Relaxed structures: amorphous Hf77Ti13Si10 oxide

A learned potential made each cell by melting and quenching, and DFT then relaxed it at 0 K.

A cell of the glass, with its volume free (Hf26O66Si3Ti4), relaxed in r2SCAN+rVV10:
99
Lattice="10.6359 0 0 0 10.6359 0 0 0 10.6359" pbc="T T T"
O 0.375 6.543 0.203
Hf 7.168 8.83 0.282
O 4.063 0.516 0.473
O 2.759 4.528 0.628
O 8.405 5.262 0.606
Hf 0.69 10.473 0.558
O 9.677 1.076 0.716
O 7.117 2.092 0.807
Hf 4.085 9.117 0.868
O 10.549 3.543 1.104
Hf 5.188 1.711 1.59
Hf 1.716 2.952 1.556
O 0.131 8.818 1.617
Hf 4.342 5.296 1.669
Si 0.43 7.227 1.715
O 4.424 7.292 1.736
O 5.967 9.838 1.693
O 7.71 7.586 1.756
O 6.264 4.571 2.025
Hf 8.782 2.08 2.214
O 1.58 1.009 2.27
O 3.902 3.1 2.412
Ti 8.208 6.018 2.376
O 1.753 6.874 2.624
O 3.08 9.316 2.564
O 10.016 6.39 2.736
O 8.248 0.204 2.905
O 6.703 2.187 3.222
O 8.635 3.899 3.226
O 4.597 0.69 3.303
O 1.597 4.025 3.313
O 3.989 5.582 3.627
Hf 3.645 7.729 3.707
Hf 6.352 10.226 3.731
O 10.032 1.8 3.813
Hf 2.644 0.286 3.891
Ti 6.78 3.895 3.872
O 7.263 5.996 4.023
O 5.536 8.38 4.208
Hf 1.008 5.761 4.33
O 0.789 9.938 4.339
Hf 3.403 3.653 4.395
Hf 9.509 10.436 4.474
O 7.961 9.124 4.657
O 2.659 1.948 5.138
Ti 9.436 3.067 5.104
O 5.317 3.784 5.144
O 2.407 7.003 5.112
O 3.162 9.378 5.081
O 7.729 3.541 5.543
O 10.144 4.709 5.458
O 10.633 7.148 5.485
Hf 6.947 7.505 5.469
O 6.044 0.356 5.64
O 8.558 1.151 5.697
O 2.204 4.571 5.764
Hf 1.467 8.625 5.917
O 0.003 2.255 6.471
Si 7.234 0.869 6.589
O 7.212 5.834 6.688
O 8.526 7.867 6.739
O 10.464 10.048 6.657
Ti 9.503 6.267 6.841
Hf 6.304 3.998 6.999
Hf 1.728 3.208 7.129
O 5.697 7.959 7.101
Si 0.145 0.859 7.405
O 6.843 2.067 7.63
O 2.326 8.632 7.632
O 7.544 10.194 7.552
O 4.764 5.213 7.696
O 1.641 1.199 7.9
O 3.519 3.007 8.04
O 10.505 7.423 8.097
O 4.093 0.111 8.15
O 9.555 5.082 8.165
Hf 5.625 9.659 8.241
O 9.564 0.908 8.429
Hf 9.221 9.019 8.353
Hf 6.008 6.557 8.625
O 6.956 4.692 8.788
O 1.358 4.23 8.854
O 7.675 7.716 9.225
Hf 1.545 7.881 9.227
Hf 3.467 4.712 9.321
O 3.041 6.592 9.328
Hf 3.387 1.437 9.367
O 0.316 9.604 9.369
O 6.465 0.019 9.827
Hf 8.201 1.145 9.826
O 8.668 3.153 9.848
O 5.299 8.352 9.852
Hf 10.101 4.652 10.062
O 8.728 9.77 10.27
O 4.814 2.9 10.389
O 5.271 5.531 10.4
O 1.733 1.629 10.492
Hf 6.879 4.037 10.626
O 2.336 9.183 10.608

A cell of the glass, with its volume free (Hf25O66Si4Ti4), relaxed in r2SCAN+rVV10:
99
Lattice="10.6466 0 0 0 10.6466 0 0 0 10.6466" pbc="T T T"
O 4.967 1.854 0.121
O 7.987 4.51 0.096
Hf 10.022 9.871 0.276
Si 3.421 1.416 0.372
Si 8.637 3.09 0.52
Hf 3.891 5.814 0.502
O 10.134 6.118 0.474
Hf 4.475 8.848 0.625
O 0.897 0.6 0.661
O 7.573 7.162 0.74
Hf 6.614 0.586 0.764
O 3.366 10.497 0.778
Hf 0.934 7.042 1.298
O 8.453 10.603 1.339
O 2.676 2.257 1.524
O 3.004 7.849 1.656
O 5.26 6.903 1.79
O 10.416 8.671 1.831
O 6.113 9.222 1.772
Si 6.721 7.681 1.925
O 8.956 2.563 2.113
O 3.124 5.41 2.342
Hf 1.829 0.387 2.612
O 6.615 1.154 2.707
O 8.243 4.831 3.035
O 10.418 0.325 3.056
Ti 8.634 0.756 3.105
Hf 2.621 3.58 3.057
O 3.892 0.457 3.211
O 0.688 4.347 3.208
O 0.517 6.916 3.284
O 4.593 3.214 3.428
O 7.271 7.474 3.42
Hf 3.896 7.124 3.608
Ti 5.111 1.5 3.846
Hf 9.559 3.607 3.819
Hf 10.383 8.896 3.847
O 1.767 9.353 3.78
O 1.767 1.89 3.951
O 8.41 9.744 4.075
O 4.973 8.6 4.346
Hf 7.237 5.6 4.471
O 5.136 5.759 4.488
O 8.572 1.917 4.652
Hf 0.98 5.692 4.886
O 2.694 4.276 5.013
Hf 6.805 8.913 5.047
O 2.56 7.072 5.075
O 6.129 0.428 5.327
O 6.681 3.805 5.266
O 9.369 5.29 5.291
O 0.131 10.19 5.514
O 4.27 2.049 5.603
O 0.301 3.376 5.605
O 0.089 7.645 5.566
Hf 4.668 4.135 5.806
O 2.716 0.201 5.942
O 7.443 7.1 5.853
Hf 2.052 2.18 5.984
Hf 1.877 8.981 5.964
Hf 7.318 2.068 6.393
Ti 4.526 10.609 6.505
Hf 9.277 6.924 6.793
O 0.845 5.509 6.92
O 5.95 9.07 6.93
O 3.64 8.909 7.016
O 8.814 8.918 7.053
Hf 9.893 0.142 7.191
O 9.073 2.511 7.229
O 4.267 5.702 7.2
Ti 10.165 4.018 7.285
O 3.186 3.396 7.423
O 7.767 0.431 7.516
O 0.89 1.459 7.477
O 5.972 3.192 7.498
O 0.86 9.321 7.767
Hf 4.825 7.467 7.872
O 4.732 0.784 8.013
O 8.88 5.221 7.956
O 2.248 7.211 8.227
Hf 2.304 5.163 8.4
Hf 7.348 9.287 8.54
O 0.813 3.795 8.642
O 10.241 7.151 8.607
O 6.803 7.297 8.558
Hf 4.596 2.686 8.782
Si 0.948 8.037 8.771
O 9.988 0.397 9.22
Hf 0.679 1.848 9.565
O 2.754 1.828 9.609
O 4.115 4.452 9.735
O 8.738 8.788 9.844
O 4.387 7.409 9.877
Hf 8.603 6.25 9.96
O 5.901 9.872 9.985
O 1.012 8.511 10.318
O 2.067 5.845 10.44
O 7.616 1.986 10.52
O 10.115 2.972 10.567

A cell of the glass, with its volume free (Hf26O68Si3Ti5), relaxed in r2SCAN+rVV10:
102
Lattice="11.0094 0 0 0 11.0094 0 0 0 11.0094" pbc="T T T"
O 4.213 8.947 0.017
Hf 10.524 10.563 0.077
Hf 7.123 3.134 0.427
O 2.309 2.549 0.527
O 9.08 3.845 0.489
O 8.85 1.14 0.618
Hf 1.934 4.489 0.754
O 2.187 6.639 0.828
O 0.81 8.985 0.793
O 8.88 9.696 0.904
Hf 8.92 5.812 0.968
O 6.128 1.524 1.115
O 10.711 6.659 1.082
O 3.473 10.991 1.08
Ti 2.018 1.013 1.329
O 6.841 5.039 1.308
O 6.357 9.8 1.279
O 4.87 7.133 1.445
O 0.139 0.841 1.607
Hf 9.74 2.426 1.877
O 0.389 3.856 1.94
Hf 4.452 9.341 2.056
O 3.347 4.346 2.231
O 8.044 7.22 2.268
Hf 1.149 7.769 2.396
O 7.787 2.776 2.464
Hf 7.822 9.26 2.517
Hf 6.153 6.374 2.7
O 2.778 8.708 2.916
O 9.393 5.274 3.119
Hf 6.386 1.463 3.237
O 4.843 0.001 3.306
O 7.786 0.051 3.317
O 10.53 8.116 3.442
O 5.938 8.449 3.393
O 1.663 5.86 3.49
O 1.983 1.106 3.606
Si 3.16 5.159 3.578
O 10.254 2.575 3.855
Hf 0.047 4.479 3.878
O 4.48 6.057 3.913
Hf 9.121 6.976 4.223
O 4.988 2.231 4.637
O 7.144 6.481 4.618
Hf 3.572 0.674 4.727
O 8.282 8.874 4.662
O 10.012 0.091 4.971
Hf 0.424 1.481 5.113
O 7.421 1.657 5.073
O 3.209 4.442 5.064
Ti 8.258 10.967 5.317
O 0.876 3.514 5.448
O 10.502 5.985 5.378
Hf 6.403 8.249 5.467
O 3.133 9.995 5.603
O 6.271 10.192 5.815
Ti 4.45 5.761 5.951
O 4.574 7.594 6.186
O 2.386 1.612 6.313
Hf 6.193 2.785 6.314
O 5.869 4.834 6.265
O 1.456 7.481 6.493
Hf 2.403 3.609 6.794
Si 0.204 6.527 6.766
O 10.838 1.503 7.084
Hf 2.927 8.768 7.07
O 8.281 0.15 7.196
O 7.864 3.104 7.216
O 3.423 5.362 7.449
O 7.239 8.286 7.372
O 5.753 1.137 7.47
O 0.737 5.139 7.494
O 4.449 3.16 7.703
O 10.051 7.137 7.687
Hf 6.383 10.215 7.909
Hf 8.988 1.868 8.238
O 4.489 9.419 8.231
O 1.98 10.22 8.162
Hf 1.203 1.006 8.544
O 1.518 3.133 8.643
Si 0.325 4.274 8.847
O 9.941 3.557 8.867
Hf 8.679 8.05 8.869
Ti 4.579 4.753 8.982
Ti 5.099 1.837 9.083
O 3.361 1.29 9.171
O 5.281 6.341 9.328
O 10.37 0.723 9.436
O 2.397 7.844 9.43
O 7.696 9.766 9.456
O 7.428 1.787 9.682
O 10.375 8.868 9.694
O 5.471 0.085 9.805
Hf 3.419 10.341 9.869
O 5.557 3.471 10.019
O 0.635 5.234 10.117
O 8.515 6.681 10.234
O 3.334 4.952 10.263
Hf 0.644 7.467 10.406
O 1.532 0.164 10.53
Hf 3.9 7.026 10.669
Hf 7.258 0.032 11.003

A cell of the glass, with its volume free (Hf26O66Si3Ti4), relaxed in r2SCAN+rVV10:
99
Lattice="10.528 0 0 0 10.528 0 0 0 10.528" pbc="T T T"
O 5.258 3.504 0.158
O 0.019 4.137 0.185
O 6.147 6.462 0.205
O 2.699 2.365 0.272
Hf 6.776 2.024 0.389
O 3.143 10.288 0.365
Hf 9.911 0.654 0.608
O 8.758 2.42 0.692
O 0.831 7.335 0.876
Hf 1.854 4.159 0.985
O 5.706 9.037 1.185
O 3.451 5.467 1.312
Hf 4.7 7.137 1.333
Ti 9.659 7.402 1.6
O 1.093 10.137 1.614
Hf 9.123 4.158 1.75
Hf 2.567 1.063 1.893
O 0.606 2.112 1.915
O 9.415 9.099 1.924
O 6.954 3.53 2.048
Hf 4.884 4.135 2.046
O 6.286 1.07 2.074
O 0.443 4.838 2.435
O 8.482 6.003 2.427
O 3.018 3.187 2.567
O 5.573 5.861 2.764
O 4.177 8.189 2.993
Hf 5.767 9.767 3.13
O 3.944 0.328 3.216
O 0.047 7.353 3.406
O 9.539 0.473 3.536
Hf 0.327 9.389 3.489
O 9.014 3.015 3.611
O 6.913 8.204 3.669
Ti 0.162 2.03 3.777
Hf 6.88 2.439 3.812
O 1.541 0.684 3.895
O 5.072 3.256 3.928
O 2.738 5.738 4.122
Hf 7.127 6.295 4.057
Hf 0.741 5.666 4.24
O 6.934 0.451 4.405
O 1.161 3.502 4.597
O 2.03 8.711 4.671
Hf 3.213 3.616 4.817
Hf 3.786 7.332 4.769
O 7.239 4.227 4.9
Hf 3.094 0.057 5.133
O 9.532 5.174 5.219
O 5.293 6.166 5.351
O 10.086 9.217 5.368
O 4.785 9.366 5.372
Hf 8.663 0.117 5.533
O 10.06 1.721 5.643
O 3.419 1.876 5.655
Ti 8.926 3.548 5.782
O 7.58 6.664 6.012
O 7.58 2.118 6.146
O 0.767 6.396 6.291
O 3.042 4.616 6.518
O 3.081 7.627 6.644
O 7.525 9.337 6.612
Hf 1.091 8.412 6.675
O 1.737 10.392 6.795
Ti 5.833 9.685 7.036
Hf 6.151 5.562 7.087
Hf 9.278 6.28 7.088
O 5.721 0.934 7.272
O 10.436 3.309 7.335
O 8.18 4.374 7.338
Si 6.615 2.291 7.491
O 9.312 0.272 7.571
Hf 0.545 1.364 7.555
O 5.534 3.536 7.622
O 9.831 8.092 7.741
Hf 1.579 4.537 7.806
O 2.247 2.491 8.051
O 4.753 6.542 8.13
O 4.21 9.261 8.13
Si 3.59 7.704 8.277
O 7.508 6.493 8.444
O 10.321 5.37 8.564
O 1.913 7.955 8.606
O 6.549 9.247 8.837
Hf 8.6 9.349 8.816
O 7.517 2.359 8.856
Hf 3.87 2.845 9.25
Hf 9.316 3.58 9.175
O 10.434 1.782 9.453
O 2.638 4.577 9.502
O 5.139 1.216 9.789
O 0.027 9.737 9.772
Hf 4.964 9.768 10.035
Si 7.577 6.344 10.061
O 3.732 7.898 10.143
O 8.118 0.137 10.407
O 8.154 4.845 10.415
O 8.619 7.543 10.46
Hf 1.685 8.828 10.481

A cell of the glass, with its volume free (Hf25O66Si4Ti4), relaxed in r2SCAN+rVV10:
99
Lattice="10.7663 0 0 0 10.7663 0 0 0 10.7663" pbc="T T T"
Si 2.305 8.035 0.061
O 6.263 3.271 0.168
Hf 4.116 3.128 0.349
O 1.768 9.525 0.344
Hf 4.726 10.059 0.283
O 0.324 1.178 0.496
O 9.559 9.698 0.538
Hf 0.38 3.251 0.566
O 0.768 5.25 0.63
O 6.44 0.136 0.662
O 6.165 5.847 0.675
Ti 7.754 4.547 0.773
O 3.858 1.172 0.899
O 3.493 5.021 1.07
O 9.189 3.301 1.251
O 8.502 6.146 1.392
O 1.956 7.411 1.527
O 5.915 8.511 1.589
Hf 9.932 7.606 1.812
Hf 10.494 0.168 2.126
O 3.853 9.773 2.172
O 1.397 3.499 2.348
Hf 6.743 6.908 2.344
Hf 6.998 10.086 2.353
O 4.358 2.965 2.507
Hf 1.866 5.545 2.462
O 8.272 8.451 2.524
O 8.471 0.699 2.572
O 7.302 4.246 2.63
O 1.719 0.347 2.681
Hf 3.647 0.95 2.909
O 0.165 9.088 2.86
Hf 2.213 9.005 2.977
O 10.692 6.283 3.111
Hf 8.583 2.66 3.31
O 5.256 5.969 3.321
O 10.471 1.765 3.399
O 5.612 0.48 3.455
Hf 5.535 4.074 3.627
O 2.497 7.194 3.914
O 9.756 4.007 4.333
O 6.863 2.63 4.42
Hf 0.885 3.014 4.391
O 7.598 6.776 4.37
O 1.872 4.792 4.523
O 6.951 9.458 4.591
O 2.796 2.074 4.675
O 2.844 9.958 4.68
Hf 9.492 5.933 4.904
Hf 6.665 0.724 5.218
Si 7.646 8.164 5.262
O 8.633 1.102 5.442
O 9.245 8.302 5.446
O 4.649 3.895 5.465
Hf 2.242 6.431 5.74
Si 3.831 2.526 5.841
O 0.241 6.664 5.941
O 4.928 1.393 6.121
Si 2.143 9.988 6.13
O 0.513 10.379 6.176
O 0.355 2.622 6.345
O 8.575 5.517 6.586
O 3.99 6.308 6.573
O 1.935 8.401 6.585
O 7.044 7.873 6.793
Hf 10.621 8.457 6.935
O 3.002 0.107 7.141
Hf 9.79 0.992 7.058
O 6.459 10.618 7.059
O 3.217 3.063 7.244
Hf 4.662 4.786 7.521
O 6.568 4.186 7.604
O 1.53 5.189 7.753
O 8.986 9.818 7.84
Ti 4.735 0.331 8.009
Hf 1.338 3.184 8.09
Ti 7.122 9.221 8.124
Hf 7.71 6.137 8.213
O 8.506 1.833 8.329
O 9.888 7.088 8.309
O 0.538 1.306 8.444
O 5.671 6.321 8.688
O 5.329 1.833 8.823
O 0.466 9.438 8.875
Hf 7.049 2.9 9.024
O 5.608 9.66 9.082
O 10.714 3.91 9.403
O 4.114 4.423 9.439
Hf 0.453 5.901 9.406
O 7.852 8.043 9.394
O 3.523 10.762 9.491
O 8.115 4.727 9.663
O 2.174 6.934 9.651
Ti 9.661 8.855 9.724
Hf 1.575 0.357 9.831
O 2.187 2.611 10.092
Hf 4.561 6.191 10.391
O 10.472 7.441 10.653
O 3.948 8.115 10.725

A cell of the glass, with its volume free (Hf26O68Si3Ti5), relaxed in r2SCAN+rVV10:
102
Lattice="10.7237 0 0 0 10.7237 0 0 0 10.7237" pbc="T T T"
Hf 5.627 1.41 0.012
O 7.835 4.409 0.001
O 9.817 7.067 0.273
O 1.959 2.79 0.42
O 8.589 9.826 0.376
O 10.063 2.392 0.572
Si 0.533 6.419 0.594
Hf 1.844 0.74 0.686
O 0.302 4.813 0.771
Hf 4.133 8.795 0.806
O 7.439 1.655 0.863
O 5.18 3.145 1.079
O 5.508 10.263 1.083
Hf 8.089 6.003 1.159
O 3.092 5.118 1.382
O 2.219 9.561 1.353
Ti 3.38 3.176 1.539
O 3.489 1.345 2.046
O 6.333 5.429 2.08
O 1.092 6.882 2.051
Hf 6.856 3.378 2.349
Hf 10.337 2.968 2.423
O 8.686 4.11 2.389
O 0.986 1.269 2.477
O 3.677 7.782 2.525
O 6.448 8.189 2.539
Ti 6.634 10.362 2.657
O 9.009 6.926 2.81
Hf 1.704 8.619 3.073
O 6.651 1.48 3.193
O 8.291 9.935 3.241
O 2.827 3.442 3.264
Hf 2.059 5.394 3.264
Hf 5.272 6.665 3.339
Ti 7.927 7.939 3.723
O 0.474 4.183 3.809
Hf 2.564 1.487 3.917
O 9.658 1.786 3.924
O 0.013 9.175 3.907
O 5.724 10.117 4.147
O 2.608 10.115 4.165
O 6.506 3.69 4.313
O 3.778 5.627 4.325
O 6.994 6.452 4.531
O 1.519 7.024 4.514
O 4.263 1.372 4.873
Hf 9.423 10.552 4.933
O 4.845 7.844 5.022
Hf 6.174 1.674 5.173
O 8.646 8.554 5.333
Hf 4.165 9.684 5.358
Hf 10.446 2.93 5.517
Hf 10.551 7.753 5.551
O 1.793 2.273 5.673
O 7.633 0.339 5.913
O 8.726 3.617 5.971
Hf 7.302 4.95 5.969
O 9.395 6.114 6.308
Hf 3.806 6.525 6.27
O 10.154 1.143 6.354
O 10.699 9.501 6.431
O 2.972 8.442 6.546
O 6.139 3.176 6.607
O 0.705 4.372 6.646
O 5.205 0.053 6.743
O 3.553 4.436 6.838
O 5.664 6.088 6.892
O 0.813 6.893 7.226
Ti 2.275 3.14 7.346
Si 10.562 5.566 7.348
Hf 7.018 9.982 7.618
Ti 5.01 3.654 7.913
O 2.164 10.42 7.858
Hf 0.19 0.159 7.987
O 3.829 2.19 7.98
O 7.446 4.92 8.144
O 7.757 8.153 8.133
O 5.353 8.767 8.191
O 0.884 2.193 8.284
O 3.387 6.733 8.304
Hf 1.965 8.258 8.394
Hf 4.067 10.617 8.524
O 8.824 10.567 8.586
O 10.205 5.132 8.844
Hf 6.016 6.941 8.84
O 0.112 8.868 8.972
O 8.941 2.694 9.079
O 2.12 4.276 9.06
O 6.149 0.26 9.172
O 6.298 2.813 9.273
Si 7.683 3.746 9.254
O 5.012 4.99 9.252
Hf 8.987 8.488 9.74
O 3.256 9.147 9.728
Hf 0.279 3.499 9.781
Hf 3.294 5.632 10.046
O 0.29 0.47 10.114
O 1.633 6.894 10.211
O 3.677 0.894 10.263
Hf 8.945 0.932 10.404
O 7.376 7.156 10.404
O 4.718 7.152 10.594
